Relaxed point defects in Ag2HgGeTe3S (Cm)

Each is one defect in a periodic cell, named by the atoms that it adds and removes. Nearby atoms may have rearranged, and its site needn't be the most stable one. Unless it was free, the lattice is the bulk crystal's, which may come from another functional.

Au in place of one Hg atom (Ag12AuGe6Hg5S6Te18, charge +1), relaxed in r2SCAN+rVV10:
48
Lattice="-4.2709 -8.7653 6.0591 4.2709 -8.7653 -6.0591 8.8581 -4.3827 6.0009" pbc="T T T"
Au 5.544 -8.767 -3.119
S 4.179 -13.124 -1.565
Te 8.172 -13.128 -1.178
Te 3.757 -8.762 -1.184
Ag 8.772 -10.587 -0.09
Ag 0.032 -15.684 0.033
Ag 4.339 -15.037 -0.004
Ag 4.408 -11.215 -0.022
Ag 0.024 -10.655 0.004
Ag 0.016 -6.887 -0.016
Ag 4.39 -6.293 -0.04
Ag 0.033 -1.849 0.007
Te 6.506 -15.517 1.613
Te 10.856 -15.165 1.585
Te 10.847 -11.12 1.604
Te 6.53 -10.784 1.625
Te 6.515 -6.748 1.606
Te 2.125 -6.358 1.634
Te 2.124 -15.314 1.72
Te 2.136 -11.164 1.653
Te 2.115 -2.217 1.72
Hg 10.403 -17.516 3.017
Hg 5.956 -13.157 3.021
Hg 1.566 -8.756 2.979
Hg 10.35 -8.763 3.015
Hg 5.944 -4.363 2.981
Ge 10.501 -13.15 3.25
Ge 6.234 -17.546 3.269
Ge 1.79 -13.222 3.291
Ge 6.198 -8.756 3.267
Ge 1.791 -4.309 3.288
S 4.299 -17.542 4.332
S 8.602 -13.158 4.423
S 4.285 -8.757 4.4
S -0.106 -13.155 4.472
Te 8.332 -17.563 4.889
Te 3.892 -13.166 4.899
Te -0.479 -8.763 4.873
Te 8.287 -8.74 4.905
Ag 4.49 -15.719 5.959
Ag 4.502 -10.643 5.973
Ag 4.477 -6.881 5.987
Ag 0.053 -11.26 6.053
Te 6.589 -15.182 7.642
Te 2.24 -10.78 7.64
Te 6.606 -11.117 7.656
Ge 6.265 -13.151 9.277
S 4.373 -13.141 10.448

Au in place of one Hg atom (Ag12AuGe6Hg5S6Te18, charge -1), relaxed in r2SCAN+rVV10:
48
Lattice="-4.2709 -8.7653 6.0591 4.2709 -8.7653 -6.0591 8.8581 -4.3827 6.0009" pbc="T T T"
Au 5.55 -8.769 -3.189
S 4.174 -13.142 -1.599
Te 8.128 -13.138 -1.214
Te 3.715 -8.762 -1.233
Ag 4.346 -11.208 -0.062
Ag 8.735 -10.608 -0.114
Ag 4.356 -6.317 -0.072
Ag 4.319 -15.035 -0.014
Ag 0.013 -15.73 0.1
Ag 0.023 -1.818 0.066
Te 6.488 -15.511 1.61
Te 10.822 -15.168 1.586
Te 2.105 -11.131 1.636
Te 10.797 -11.127 1.598
Te 6.485 -10.788 1.592
Te 6.479 -6.741 1.6
Te 2.106 -6.403 1.618
Te 2.136 -15.279 1.731
Te 2.13 -2.257 1.729
Hg 5.978 -13.146 3.04
Hg 1.608 -8.761 3.041
Hg 5.975 -4.372 3.021
Hg 10.444 -17.51 3.056
Hg 10.397 -8.776 3.057
Ge 1.753 -13.193 3.224
Ge 10.469 -13.153 3.239
Ge 6.172 -8.768 3.225
Ge 1.763 -4.348 3.218
Ge 6.222 -17.533 3.257
S 4.309 -17.519 4.347
S 8.571 -13.151 4.412
S 4.283 -8.772 4.405
S -0.111 -13.145 4.457
Te 8.315 -17.593 4.869
Te 3.853 -13.157 4.853
Te -0.503 -8.764 4.882
Te 8.249 -8.712 4.865
Ag 4.467 -15.679 5.974
Ag 8.825 -15.058 5.982
Ag 8.831 -11.239 5.97
Ag 4.481 -10.67 5.983
Ag 4.448 -6.87 5.979
Ag 0.054 -11.261 6.055
Te 6.571 -15.183 7.657
Te 6.594 -11.117 7.665
Te 2.23 -10.784 7.657
Ge 6.258 -13.15 9.274
S 4.372 -13.145 10.452

Au in place of one Hg atom (Ag12AuGe6Hg5S6Te18, atomic moments summing to 0.7 μB), loosely relaxed in r2SCAN+rVV10:
48
Lattice="-4.2709 -8.7653 6.0591 4.2709 -8.7653 -6.0591 8.8581 -4.3827 6.0009" pbc="T T T"
Au 5.546 -8.777 -3.142
S 4.176 -13.127 -1.577
Te 8.151 -13.131 -1.2
Te 3.73 -8.761 -1.206
Ag 8.763 -10.597 -0.104
Ag 4.328 -15.034 -0.005
Ag 4.386 -11.208 -0.034
Ag 4.376 -6.301 -0.046
Ag 0.028 -1.83 0.04
Ag 0.027 -15.704 0.073
Te 6.501 -15.515 1.608
Te 10.837 -15.167 1.586
Te 2.121 -11.154 1.643
Te 10.825 -11.123 1.608
Te 6.517 -10.789 1.61
Te 6.506 -6.747 1.6
Te 2.111 -6.377 1.626
Te 2.131 -15.303 1.736
Te 2.123 -2.236 1.722
Hg 10.427 -17.514 3.039
Hg 5.964 -13.155 3.028
Hg 1.582 -8.761 3
Hg 10.365 -8.768 3.038
Hg 5.956 -4.369 2.991
Ge 10.476 -13.155 3.243
Ge 6.19 -8.762 3.244
Ge 6.232 -17.541 3.259
Ge 1.777 -13.211 3.265
Ge 1.775 -4.325 3.256
S 4.308 -17.532 4.336
S 8.581 -13.158 4.421
S 4.285 -8.763 4.394
S -0.107 -13.155 4.466
Te 8.324 -17.578 4.88
Te 3.876 -13.162 4.88
Te -0.488 -8.762 4.874
Te 8.265 -8.729 4.892
Ag 4.49 -15.701 5.963
Ag 8.855 -15.049 5.998
Ag 8.849 -11.258 5.979
Ag 4.497 -10.651 5.971
Ag 4.466 -6.876 5.975
Ag 0.058 -11.259 6.051
Te 2.24 -10.781 7.644
Te 6.584 -15.183 7.654
Te 6.598 -11.118 7.663
Ge 6.259 -13.15 9.277
S 4.372 -13.139 10.453

Sb in place of one Te atom (Ag12Ge6Hg6S6SbTe17, charge -1), loosely relaxed in r2SCAN+rVV10:
48
Lattice="-4.2709 -8.7653 6.0591 4.2709 -8.7653 -6.0591 8.8581 -4.3827 6.0009" pbc="T T T"
Hg 5.675 -8.764 -2.796
S 4.17 -13.184 -1.639
Te 8.132 -13.14 -1.205
Sb 3.688 -8.784 -0.944
Ag 4.382 -11.271 -0.116
Ag 8.746 -10.636 -0.08
Ag 4.397 -6.299 -0.136
Ag -0.012 -15.645 0.039
Ag 4.348 -15.044 -0.011
Ag -0.001 -1.879 0.018
Te 6.498 -15.504 1.611
Te 10.842 -15.144 1.591
Te 10.834 -11.16 1.615
Te 2.153 -11.143 1.612
Te 6.493 -10.803 1.596
Te 6.493 -6.72 1.614
Te 2.161 -6.389 1.594
Te 2.124 -15.245 1.683
Te 2.119 -2.289 1.682
Hg 10.39 -17.491 3.006
Hg 1.604 -8.759 2.961
Hg 10.404 -8.802 3.027
Hg 6.056 -13.146 3.084
Hg 6.011 -4.375 3.061
Ge 6.197 -17.528 3.238
Ge 1.777 -13.166 3.221
Ge 6.175 -8.77 3.212
Ge 1.774 -4.371 3.21
Ge 10.58 -13.159 3.332
S 4.306 -17.52 4.392
S -0.088 -13.11 4.448
S 8.6 -13.149 4.403
S 4.287 -8.772 4.39
Te 8.284 -17.539 4.85
Te -0.471 -8.763 4.845
Te 8.258 -8.751 4.84
Te 3.875 -13.154 4.854
Ag 4.48 -15.647 6
Ag 8.859 -15.03 5.993
Ag 8.86 -11.258 5.986
Ag 4.492 -10.66 5.981
Ag 4.465 -6.88 5.974
Ag 0.09 -11.238 6.067
Te 6.601 -15.188 7.662
Te 6.605 -11.11 7.66
Te 2.248 -10.793 7.675
Ge 6.27 -13.147 9.268
S 4.4 -13.138 10.476

Sb in place of one Te atom (Ag12Ge6Hg6S6SbTe17, charge +1), loosely relaxed in r2SCAN+rVV10:
48
Lattice="-4.2709 -8.7653 6.0591 4.2709 -8.7653 -6.0591 8.8581 -4.3827 6.0009" pbc="T T T"
Hg 5.77 -8.425 -2.764
S 4.16 -13.113 -1.558
Te 8.177 -13.23 -1.132
Te 3.631 -8.888 -1.005
Ag 4.314 -6.326 -0.205
Ag 4.239 -15.05 -0.023
Ag 9.156 -10.82 0.009
Ag 0.031 -6.894 -0.005
Ag 0.007 -1.983 0.145
Ag 4.407 -11.352 0.155
Te 10.727 -15.157 1.489
Te 6.688 -10.773 1.489
Te 6.435 -6.782 1.497
Te 6.438 -15.616 1.552
Te 2.129 -6.215 1.624
Te 2.069 -10.882 1.722
Te 11.194 -11.089 1.8
Te 2.046 -2.114 1.902
Sb 2.62 -14.974 2.201
Hg 6.244 -13.125 2.894
Hg 10.583 -17.523 2.96
Hg 1.354 -8.461 3.031
Hg 5.953 -4.487 3.025
Hg 10.325 -8.712 3.096
Ge 6.319 -17.621 3.241
Ge 10.551 -13.203 3.218
Ge 1.36 -12.89 3.204
Ge 6.212 -8.794 3.151
Ge 1.797 -4.26 3.334
S 4.253 -8.91 4.199
Te 3.81 -13.542 4.363
S 8.63 -13.12 4.359
S 4.477 -17.729 4.456
S -0.297 -12.957 4.661
Te 8.462 -17.457 4.807
Te 8.208 -8.784 4.869
Te -0.646 -8.738 4.928
Ag 8.317 -20.055 5.478
Ag 4.344 -7.101 5.869
Ag 4.463 -15.786 5.981
Ag 8.824 -14.916 6.031
Ag 4.523 -10.384 6.088
Ag -0.028 -11.1 6.292
Te 6.55 -15.195 7.618
Te 6.595 -11.175 7.62
Te 2.298 -10.897 7.662
Ge 6.177 -13.187 9.243
S 4.306 -13.401 10.43

Sb in place of one Te atom (Ag12Ge6Hg6S6SbTe17, atomic moments summing to 0.6 μB), loosely relaxed in r2SCAN+rVV10:
48
Lattice="-4.2709 -8.7653 6.0591 4.2709 -8.7653 -6.0591 8.8581 -4.3827 6.0009" pbc="T T T"
Hg 5.674 -8.76 -2.844
S 4.17 -13.112 -1.657
Te 8.131 -13.135 -1.203
Sb 3.745 -8.769 -0.948
Ag 4.356 -14.997 -0.07
Ag 8.788 -10.629 -0.065
Ag 0.007 -15.635 0.02
Ag 4.43 -11.308 -0.016
Ag 4.426 -6.228 -0.017
Ag 0.02 -1.862 0
Te 6.488 -15.506 1.59
Te 10.88 -15.149 1.618
Te 2.133 -11.148 1.626
Te 10.87 -11.141 1.643
Te 6.535 -10.8 1.631
Te 6.528 -6.732 1.642
Te 2.127 -6.392 1.607
Te 2.148 -15.268 1.661
Te 2.138 -2.264 1.669
Hg 10.301 -17.496 2.959
Hg 1.627 -8.767 3.003
Hg 10.293 -8.792 2.986
Hg 5.982 -4.353 3.04
Hg 6.003 -13.176 3.053
Ge 6.168 -17.536 3.217
Ge 1.803 -13.212 3.222
Ge 1.791 -4.333 3.211
Ge 10.565 -13.158 3.334
Ge 6.169 -8.769 3.254
S 4.291 -17.533 4.389
S -0.095 -13.186 4.401
S 8.588 -13.163 4.394
S 4.279 -8.761 4.423
Te 8.247 -17.54 4.837
Te 3.876 -13.15 4.862
Te -0.467 -8.765 4.86
Te 8.246 -8.749 4.873
Ag 4.499 -15.663 5.987
Ag 8.86 -15.035 5.987
Ag 0.07 -11.302 5.99
Ag 8.852 -11.28 5.965
Ag 4.499 -10.657 6.005
Ag 4.496 -6.858 5.998
Te 2.217 -10.798 7.639
Te 6.607 -15.201 7.669
Te 6.615 -11.107 7.675
Ge 6.266 -13.151 9.267
S 4.39 -13.129 10.463

Pd in place of one Ag atom (Ag11Ge6Hg6PdS6Te18, charge +1), loosely relaxed in r2SCAN+rVV10:
48
Lattice="-4.2709 -8.7653 6.0591 4.2709 -8.7653 -6.0591 8.8581 -4.3827 6.0009" pbc="T T T"
Hg 5.81 -8.735 -3.054
S 4.208 -13.143 -1.56
Te 8.154 -13.112 -1.192
Te 3.76 -8.779 -1.17
Ag 4.347 -15.061 0.012
Ag 4.411 -11.247 0.026
Ag 0.04 -10.732 -0.015
Ag 8.81 -10.624 0.006
Ag 4.373 -6.269 -0.043
Te 2.004 -15.131 1.543
Te 10.833 -15.177 1.603
Te 10.982 -11.155 1.578
Te 6.504 -6.747 1.613
Te 2.112 -6.41 1.636
Te 2.066 -2.338 1.619
Te 6.483 -15.525 1.688
Te 2.145 -11.122 1.671
Te 6.546 -10.81 1.682
Hg 10.318 -8.822 2.935
Hg 10.447 -17.525 3.042
Hg 5.909 -4.398 2.969
Hg 6.005 -13.152 3.098
Hg 1.553 -8.748 3.053
Ge 10.515 -13.156 3.229
Ge 6.196 -17.604 3.278
Ge 1.833 -13.158 3.306
Ge 6.157 -8.751 3.262
Ge 1.79 -4.374 3.267
S 4.277 -17.565 4.404
S -0.086 -13.155 4.421
S 4.265 -8.756 4.429
S 8.641 -13.197 4.457
Te 8.379 -17.696 4.923
Te 3.903 -13.188 4.929
Te -0.555 -8.766 4.883
Te 8.288 -8.68 4.864
Pd 8.877 -20.087 5.931
Ag 8.865 -11.229 5.934
Ag 4.531 -15.719 6.021
Ag 0.059 -11.279 6.011
Ag 4.493 -10.65 6.006
Ag 4.421 -6.849 6.004
Ag 8.816 -6.1 5.957
Te 2.207 -10.809 7.642
Te 6.625 -15.179 7.676
Te 6.618 -11.093 7.651
Ge 6.218 -13.108 9.259
S 4.278 -13.01 10.427

Pd in place of one Ag atom (Ag11Ge6Hg6PdS6Te18, charge +3), relaxed in r2SCAN+rVV10:
48
Lattice="-4.2709 -8.7653 6.0591 4.2709 -8.7653 -6.0591 8.8581 -4.3827 6.0009" pbc="T T T"
Hg 5.863 -8.794 -3.022
S 4.156 -13.141 -1.574
Te 8.152 -13.161 -1.195
Te 3.821 -8.76 -1.119
Ag 8.776 -10.659 -0.05
Ag 4.288 -15.032 0.029
Ag 4.439 -11.262 0.01
Ag 0.042 -10.697 -0.025
Ag 4.394 -6.229 -0.015
Te 1.925 -15.159 1.544
Te 10.812 -15.181 1.592
Te 2.147 -11.152 1.633
Te 10.909 -11.144 1.574
Te 6.518 -6.759 1.61
Te 2.111 -6.407 1.618
Te 2.058 -2.371 1.616
Te 6.425 -15.532 1.659
Te 6.561 -10.792 1.66
Hg 10.42 -17.553 3.048
Hg 1.627 -8.767 3.029
Hg 10.37 -8.758 3.002
Hg 5.913 -4.411 2.97
Hg 5.976 -13.133 3.056
Ge 6.2 -17.598 3.292
Ge 1.771 -13.158 3.283
Ge 10.583 -13.179 3.271
Ge 6.217 -8.744 3.293
Ge 1.762 -4.397 3.272
S 4.273 -17.557 4.408
S 8.663 -13.19 4.413
S -0.135 -13.149 4.433
S 4.287 -8.761 4.403
Te 8.355 -17.676 4.929
Te 3.874 -13.167 4.885
Te -0.469 -8.758 4.875
Te 8.325 -8.695 4.904
Pd 8.738 -20.091 6.004
Ag 4.515 -15.679 5.99
Ag 0.062 -11.269 6.012
Ag 8.852 -11.276 5.956
Ag 4.454 -10.628 6.001
Ag 4.399 -6.898 6.027
Ag 8.788 -6.097 5.978
Te 6.623 -15.172 7.636
Te 6.587 -11.114 7.623
Te 2.195 -10.811 7.651
Ge 6.287 -13.118 9.27
S 4.355 -13.02 10.425

Pd in place of one Ag atom (Ag11Ge6Hg6PdS6Te18, charge -1), loosely relaxed in r2SCAN+rVV10:
48
Lattice="-4.2709 -8.7653 6.0591 4.2709 -8.7653 -6.0591 8.8581 -4.3827 6.0009" pbc="T T T"
Hg 5.944 -8.72 -3.018
S 4.211 -13.127 -1.635
Te 8.195 -13.111 -1.197
Te 3.786 -8.786 -1.199
Ag 4.314 -15.025 -0.056
Ag 4.367 -6.269 -0.098
Ag 4.424 -11.251 -0.022
Ag 8.867 -10.625 -0.021
Te 2.034 -15.168 1.524
Te 6.449 -15.487 1.599
Te 10.819 -15.177 1.607
Te 2.147 -11.12 1.625
Te 11.035 -11.111 1.565
Te 6.555 -10.783 1.612
Te 6.468 -6.735 1.612
Te 2.142 -6.423 1.631
Te 2.121 -2.356 1.628
Hg 10.265 -8.83 2.912
Hg 10.36 -17.524 3.046
Hg 1.59 -8.783 3.041
Hg 6.085 -13.129 3.085
Hg 6.157 -4.37 3.129
Ge 1.832 -13.18 3.221
Ge 10.516 -13.108 3.199
Ge 6.154 -8.767 3.233
Ge 1.828 -4.384 3.244
Ge 6.207 -17.503 3.262
S 4.294 -17.529 4.415
S -0.063 -13.137 4.387
S 4.266 -8.778 4.413
S 8.655 -13.135 4.46
Te 8.238 -8.719 4.841
Te 8.283 -17.621 4.902
Te 3.922 -13.149 4.865
Te -0.505 -8.768 4.878
Pd 8.834 -19.972 5.973
Ag 4.463 -15.65 6.026
Ag 8.86 -15.097 5.956
Ag 0.108 -11.284 6.008
Ag 8.841 -11.202 6.004
Ag 4.478 -10.648 6.029
Ag 4.417 -6.865 5.984
Ag 8.822 -6.22 6.031
Te 6.608 -15.196 7.664
Te 6.597 -11.123 7.697
Te 2.211 -10.766 7.68
Ge 6.222 -13.16 9.294
S 4.381 -13.04 10.567

Pd in place of one Ag atom (Ag11Ge6Hg6PdS6Te18, atomic moments summing to 0.8 μB), relaxed in r2SCAN+rVV10:
48
Lattice="-4.2709 -8.7653 6.0591 4.2709 -8.7653 -6.0591 8.8581 -4.3827 6.0009" pbc="T T T"
Hg 5.893 -8.715 -3.042
S 4.215 -13.135 -1.592
Te 8.162 -13.107 -1.197
Te 3.783 -8.774 -1.186
Ag 4.372 -6.26 -0.08
Ag 4.372 -15.037 -0.011
Ag 4.423 -11.24 -0.002
Ag 0.029 -10.728 -0.026
Ag 8.846 -10.625 -0.007
Te 2.045 -15.117 1.54
Te 10.823 -15.173 1.6
Te 2.158 -11.106 1.649
Te 11.004 -11.13 1.582
Te 6.559 -10.795 1.643
Te 6.484 -6.742 1.606
Te 2.128 -6.409 1.622
Te 2.096 -2.34 1.616
Te 6.5 -15.514 1.665
Hg 10.286 -8.816 2.922
Hg 1.57 -8.751 3.043
Hg 6.003 -4.387 3.027
Hg 10.435 -17.516 3.051
Hg 6.049 -13.137 3.086
Ge 10.53 -13.134 3.212
Ge 6.156 -8.759 3.239
Ge 1.804 -4.375 3.242
Ge 6.212 -17.567 3.275
Ge 1.836 -13.144 3.266
S 4.296 -17.541 4.414
S -0.07 -13.134 4.401
S 4.265 -8.765 4.41
S 8.663 -13.174 4.454
Te 8.261 -8.696 4.845
Te 8.355 -17.675 4.919
Te 3.912 -13.159 4.892
Te -0.532 -8.755 4.882
Pd 8.88 -20.073 5.956
Ag 4.497 -15.67 6.023
Ag 0.09 -11.269 6.003
Ag 8.846 -11.22 5.96
Ag 4.481 -10.639 6.011
Ag 4.425 -6.857 5.978
Ag 8.81 -6.15 5.992
Te 6.62 -15.177 7.67
Te 6.605 -11.097 7.661
Te 2.216 -10.792 7.66
Ge 6.23 -13.119 9.266
S 4.321 -13.033 10.465

Pd in place of one Ag atom (Ag11Ge6Hg6PdS6Te18, charge +2, atomic moments summing to 0.7 μB), relaxed in r2SCAN+rVV10:
48
Lattice="-4.2709 -8.7653 6.0591 4.2709 -8.7653 -6.0591 8.8581 -4.3827 6.0009" pbc="T T T"
Hg 5.822 -8.765 -3.036
S 4.175 -13.141 -1.567
Te 8.151 -13.134 -1.189
Te 3.792 -8.777 -1.134
Ag 4.334 -15.045 0.02
Ag 4.436 -11.263 0.029
Ag 0.049 -10.705 -0.014
Ag 8.8 -10.633 -0.027
Ag 4.386 -6.253 -0.034
Te 10.821 -15.177 1.59
Te 1.978 -15.146 1.558
Te 10.957 -11.152 1.559
Te 6.514 -6.749 1.612
Te 2.116 -6.41 1.63
Te 2.06 -2.352 1.624
Te 6.464 -15.521 1.674
Te 2.151 -11.131 1.661
Te 6.564 -10.804 1.672
Hg 10.33 -8.796 2.948
Hg 10.433 -17.536 3.035
Hg 1.556 -8.753 3.032
Hg 5.907 -4.404 2.968
Hg 6.001 -13.139 3.089
Ge 6.202 -17.598 3.282
Ge 1.807 -13.151 3.307
Ge 10.56 -13.167 3.254
Ge 6.189 -8.747 3.274
Ge 1.771 -4.386 3.273
S 4.276 -17.56 4.399
S -0.109 -13.151 4.428
S 8.66 -13.184 4.438
S 4.273 -8.759 4.404
Te 8.367 -17.666 4.92
Te 3.897 -13.178 4.916
Te -0.524 -8.76 4.886
Te 8.31 -8.696 4.878
Pd 8.828 -20.063 5.968
Ag 4.527 -15.708 6.005
Ag 0.058 -11.276 6.015
Ag 8.857 -11.247 5.957
Ag 4.47 -10.631 5.996
Ag 4.414 -6.877 6.004
Ag 8.809 -6.114 5.965
Te 6.596 -11.104 7.636
Te 2.202 -10.81 7.646
Te 6.627 -15.176 7.656
Ge 6.245 -13.113 9.267
S 4.316 -13.016 10.435

Au in place of one Ag atom (Ag11AuGe6Hg6S6Te18), loosely relaxed in r2SCAN+rVV10:
48
Lattice="-4.2709 -8.7653 6.0591 4.2709 -8.7653 -6.0591 8.8581 -4.3827 6.0009" pbc="T T T"
Hg 5.864 -8.786 -2.968
S 4.165 -13.131 -1.604
Te 8.127 -13.146 -1.176
Te 3.753 -8.768 -1.147
Ag 4.408 -15.045 -0.07
Ag 4.36 -11.265 0.018
Ag 8.776 -10.657 -0.05
Ag 4.378 -6.275 -0.01
Au 0.148 -15.917 0.172
Te 10.859 -15.222 1.644
Te 2.073 -11.121 1.631
Te 10.906 -11.147 1.601
Te 6.51 -10.78 1.626
Te 6.506 -6.706 1.648
Te 2.104 -2.357 1.646
Te 6.496 -15.483 1.655
Te 2.168 -15.193 1.665
Te 2.11 -6.412 1.651
Hg 10.379 -8.764 3
Hg 5.933 -4.344 3.026
Hg 10.287 -17.528 3.093
Hg 6.01 -13.117 3.073
Hg 1.607 -8.767 3.071
Ge 10.529 -13.165 3.227
Ge 6.169 -8.753 3.241
Ge 6.147 -17.521 3.26
Ge 1.777 -13.142 3.26
Ge 1.77 -4.382 3.264
S 4.257 -17.526 4.438
S -0.105 -13.167 4.443
S 8.657 -13.174 4.438
S 4.285 -8.76 4.427
Te 8.267 -8.776 4.844
Te 8.198 -17.701 4.912
Te 3.869 -13.137 4.88
Te -0.507 -8.777 4.912
Ag 8.829 -15.183 5.876
Ag 4.486 -15.635 6.022
Ag 0.087 -11.286 6.035
Ag 8.833 -11.267 6.007
Ag 4.494 -10.644 6.022
Ag 4.475 -6.879 6.028
Ag 8.826 -6.278 5.988
Te 6.62 -15.165 7.66
Te 6.598 -11.095 7.706
Te 2.209 -10.773 7.675
Ge 6.269 -13.141 9.293
S 4.362 -13.123 10.483

Cu in place of one Ag atom (Ag11CuGe6Hg6S6Te18), loosely relaxed in r2SCAN+rVV10:
48
Lattice="-4.2709 -8.7653 6.0591 4.2709 -8.7653 -6.0591 8.8581 -4.3827 6.0009" pbc="T T T"
Hg 5.898 -8.762 -3.034
S 4.191 -13.159 -1.59
Te 8.142 -13.152 -1.17
Te 3.796 -8.765 -1.181
Ag 8.777 -10.649 -0.053
Ag 4.339 -15.035 0.026
Ag 4.384 -11.254 -0.018
Ag 4.379 -6.271 -0.023
Te 1.961 -15.187 1.492
Te 10.94 -11.153 1.527
Te 10.853 -15.221 1.62
Te 2.103 -11.125 1.62
Te 6.525 -10.789 1.616
Te 2.113 -6.425 1.633
Te 2.101 -2.374 1.635
Te 6.49 -15.526 1.656
Te 6.498 -6.712 1.652
Hg 6.004 -13.138 3.035
Hg 10.41 -8.805 2.965
Hg 10.384 -17.547 3.087
Hg 1.619 -8.774 3.062
Hg 6.058 -4.363 3.131
Ge 1.753 -13.176 3.201
Ge 10.571 -13.153 3.194
Ge 6.182 -8.765 3.237
Ge 6.174 -17.563 3.264
Ge 1.79 -4.4 3.258
S 4.271 -17.53 4.418
S -0.104 -13.16 4.429
S 8.683 -13.138 4.385
S 4.296 -8.784 4.423
Te 3.849 -13.184 4.819
Te 8.303 -8.746 4.816
Te 8.265 -17.619 4.91
Te -0.488 -8.764 4.902
Ag 8.83 -15.063 5.947
Cu 8.77 -19.953 5.99
Ag 4.472 -15.654 6.022
Ag 0.088 -11.275 6.022
Ag 8.833 -11.248 5.981
Ag 4.468 -10.693 5.991
Ag 4.451 -6.89 6.009
Ag 8.817 -6.233 5.982
Te 6.582 -15.143 7.687
Te 6.584 -11.114 7.676
Te 2.217 -10.808 7.678
Ge 6.247 -13.111 9.332
S 4.415 -12.947 10.65

Pt in place of one Ag atom (Ag11Ge6Hg6PtS6Te18, charge +3), loosely relaxed in r2SCAN+rVV10:
48
Lattice="-4.2709 -8.7653 6.0591 4.2709 -8.7653 -6.0591 8.8581 -4.3827 6.0009" pbc="T T T"
Hg 5.881 -8.845 -2.973
S 4.144 -13.131 -1.551
Te 8.115 -13.178 -1.205
Te 3.828 -8.761 -1.09
Ag 8.786 -10.7 -0.057
Ag 4.252 -15.043 0.041
Ag 4.494 -11.259 0.037
Ag 0.076 -10.685 -0.022
Ag 4.429 -6.236 0.015
Te 1.855 -15.217 1.512
Te 10.786 -15.172 1.578
Te 2.171 -11.177 1.625
Te 10.901 -11.089 1.614
Te 6.56 -6.742 1.631
Te 2.123 -6.402 1.613
Te 2.034 -2.382 1.604
Te 6.405 -15.539 1.676
Te 6.608 -10.794 1.695
Hg 5.81 -4.422 2.924
Hg 1.648 -8.781 2.988
Hg 10.453 -17.546 3.062
Hg 5.98 -13.129 3.071
Hg 10.404 -8.674 3.064
Ge 6.191 -17.631 3.283
Ge 1.748 -13.179 3.263
Ge 10.618 -13.189 3.276
Ge 6.247 -8.726 3.302
Ge 1.731 -4.401 3.268
S 4.286 -17.573 4.432
S 8.69 -13.188 4.405
S 4.304 -8.763 4.382
S -0.129 -13.162 4.453
Te 8.372 -17.701 4.947
Te 3.851 -13.164 4.869
Te -0.433 -8.748 4.855
Te 8.34 -8.648 4.934
Ag 8.886 -11.262 5.929
Pt 8.629 -20.121 6.008
Ag 4.538 -15.653 5.963
Ag 0.043 -11.253 6.008
Ag 4.452 -10.622 5.99
Ag 4.358 -6.923 6.026
Ag 8.745 -6.01 5.977
Te 6.644 -15.153 7.618
Te 6.611 -11.079 7.591
Te 2.194 -10.842 7.648
Ge 6.36 -13.083 9.23
S 4.412 -12.945 10.404

Pt in place of one Ag atom (Ag11Ge6Hg6PtS6Te18, charge +1), loosely relaxed in r2SCAN+rVV10:
48
Lattice="-4.2709 -8.7653 6.0591 4.2709 -8.7653 -6.0591 8.8581 -4.3827 6.0009" pbc="T T T"
Hg 5.817 -8.736 -3.036
S 4.196 -13.134 -1.545
Te 8.119 -13.104 -1.186
Te 3.75 -8.761 -1.168
Ag 4.369 -6.244 -0.055
Ag 4.379 -15.061 0.018
Ag 4.449 -11.215 0.013
Ag 0.045 -10.698 0.011
Ag 8.891 -10.626 0.023
Te 1.999 -15.135 1.524
Te 10.824 -15.163 1.584
Te 11.057 -11.147 1.578
Te 6.5 -6.73 1.608
Te 2.104 -6.396 1.623
Te 2.077 -2.326 1.622
Te 6.511 -15.534 1.704
Te 2.171 -11.111 1.656
Te 6.585 -10.805 1.668
Hg 10.327 -8.825 2.913
Hg 10.519 -17.523 3.027
Hg 1.571 -8.744 3.038
Hg 5.839 -4.413 2.963
Hg 5.994 -13.14 3.064
Ge 10.507 -13.147 3.219
Ge 6.174 -8.748 3.246
Ge 6.235 -17.618 3.3
Ge 1.808 -13.138 3.283
Ge 1.764 -4.367 3.26
S 4.314 -17.573 4.418
S -0.094 -13.122 4.42
S 4.276 -8.761 4.406
S 8.632 -13.201 4.451
Te 8.302 -8.657 4.85
Te 8.467 -17.705 4.938
Te 3.892 -13.182 4.892
Te -0.534 -8.754 4.878
Pt 8.937 -20.076 5.877
Ag 8.856 -11.219 5.913
Ag 4.518 -15.694 6.007
Ag 0.087 -11.251 6.023
Ag 4.478 -10.649 5.988
Ag 4.42 -6.855 5.977
Ag 8.828 -6.077 5.965
Te 6.613 -11.094 7.624
Te 6.617 -15.169 7.665
Te 2.227 -10.833 7.675
Ge 6.246 -13.092 9.25
S 4.286 -12.973 10.436

Pt in place of one Ag atom (Ag11Ge6Hg6PtS6Te18, charge -1), loosely relaxed in r2SCAN+rVV10:
48
Lattice="-4.2709 -8.7653 6.0591 4.2709 -8.7653 -6.0591 8.8581 -4.3827 6.0009" pbc="T T T"
Hg 5.828 -8.749 -3.012
S 4.189 -13.083 -1.612
Te 8.163 -13.108 -1.191
Te 3.739 -8.769 -1.152
Ag 4.328 -15.019 -0.104
Ag 4.396 -11.236 0.049
Ag 8.863 -10.613 -0.026
Ag 4.378 -6.265 -0.01
Pt 0.105 -15.878 0.15
Te 6.429 -15.459 1.612
Te 2.083 -15.185 1.596
Te 10.835 -15.221 1.641
Te 11.02 -11.176 1.58
Te 2.085 -11.121 1.637
Te 6.558 -10.771 1.644
Te 2.084 -2.343 1.628
Te 6.51 -6.7 1.656
Te 2.106 -6.409 1.652
Hg 10.33 -8.821 2.917
Hg 10.312 -17.503 3.108
Hg 6.051 -13.115 3.104
Hg 1.571 -8.781 3.055
Hg 6.027 -4.314 3.054
Ge 10.485 -13.16 3.233
Ge 6.195 -17.472 3.31
Ge 1.809 -13.165 3.261
Ge 6.169 -8.748 3.257
Ge 1.795 -4.36 3.254
S 4.243 -17.524 4.408
S -0.087 -13.16 4.43
S 4.28 -8.754 4.433
S 8.634 -13.248 4.506
Te 8.274 -8.783 4.846
Te 8.277 -17.907 4.949
Te 3.899 -13.13 4.901
Te -0.536 -8.769 4.901
Ag 8.839 -15.35 5.834
Ag 4.489 -15.657 6.019
Ag 0.091 -11.28 6.025
Ag 8.81 -11.295 6.023
Ag 4.427 -6.856 6.033
Ag 8.799 -6.267 5.969
Ag 4.49 -10.623 6.056
Te 6.637 -15.201 7.649
Te 6.591 -11.101 7.733
Te 2.194 -10.726 7.677
Ge 6.21 -13.162 9.294
S 4.326 -13.047 10.562
